Relaxed point defects in CuNbRb2Te4 (Fddd)

Each is one defect in a periodic cell, named by the atoms that it adds and removes. Nearby atoms may have rearranged, and its site needn't be the most stable one. Unless it was free, the lattice is the bulk crystal's, which may come from another functional.

One Cu vacancy (Cu7Nb8Rb16Te32), relaxed in r2SCAN+rVV10:
63
Lattice="12.1865 0 0 12.1865 14.5338 0 0 -7.2669 13.0545" pbc="T T T"
Nb 3.091 0 0
Cu 6.093 0 0
Nb 9.096 0 0
Nb 6.093 7.267 0
Cu 9.143 7.267 0
Nb 12.186 7.267 0
Cu 15.23 7.267 0
Te 7.568 1.519 1.506
Te 13.762 1.46 1.504
Te 7.63 5.767 1.5
Te 13.716 5.765 1.501
Te 10.656 8.769 1.501
Te 16.743 8.767 1.5
Te 16.805 13.015 1.506
Te 22.798 13.074 1.504
Rb 4.56 3.628 1.835
Rb 10.696 3.551 1.804
Rb 19.813 10.906 1.835
Rb 13.677 10.983 1.804
Rb 3.049 0.006 4.673
Rb 9.137 -0.006 4.673
Rb 12.186 7.267 4.708
Rb 18.28 7.267 4.711
Te 6.078 -2.129 5.035
Te 12.171 -2.129 5.031
Te 6.108 2.129 5.035
Te 12.202 2.129 5.031
Te 9.137 5.12 5.011
Te 15.226 5.131 5.024
Te 15.236 9.414 5.011
Te 21.333 9.403 5.024
Nb 1.516 -3.633 6.527
Cu 4.563 -3.633 6.527
Nb 7.613 -3.633 6.527
Cu 10.661 -3.633 6.527
Cu 7.623 3.633 6.527
Nb 10.67 3.633 6.527
Cu 13.712 3.633 6.527
Nb 16.76 3.633 6.527
Te 3.05 -2.147 8.043
Te 9.147 -2.136 8.031
Te 9.137 2.147 8.043
Te 15.226 2.136 8.031
Te 12.202 5.138 8.024
Te 18.295 5.138 8.02
Te 12.171 9.396 8.024
Te 18.265 9.396 8.02
Rb 6.093 0 8.344
Rb 12.186 0 8.347
Rb 15.236 7.26 8.382
Rb 21.324 7.273 8.382
Rb 7.627 -3.639 11.219
Rb 16.746 3.639 11.219
Rb 13.677 -3.716 11.251
Rb 10.696 3.716 11.251
Te 4.618 -5.748 11.548
Te 19.755 5.748 11.548
Te 10.611 -5.807 11.551
Te 4.556 -1.5 11.554
Te 10.656 -1.502 11.553
Te 7.63 1.5 11.554
Te 13.716 1.502 11.553
Te 13.762 5.807 11.551
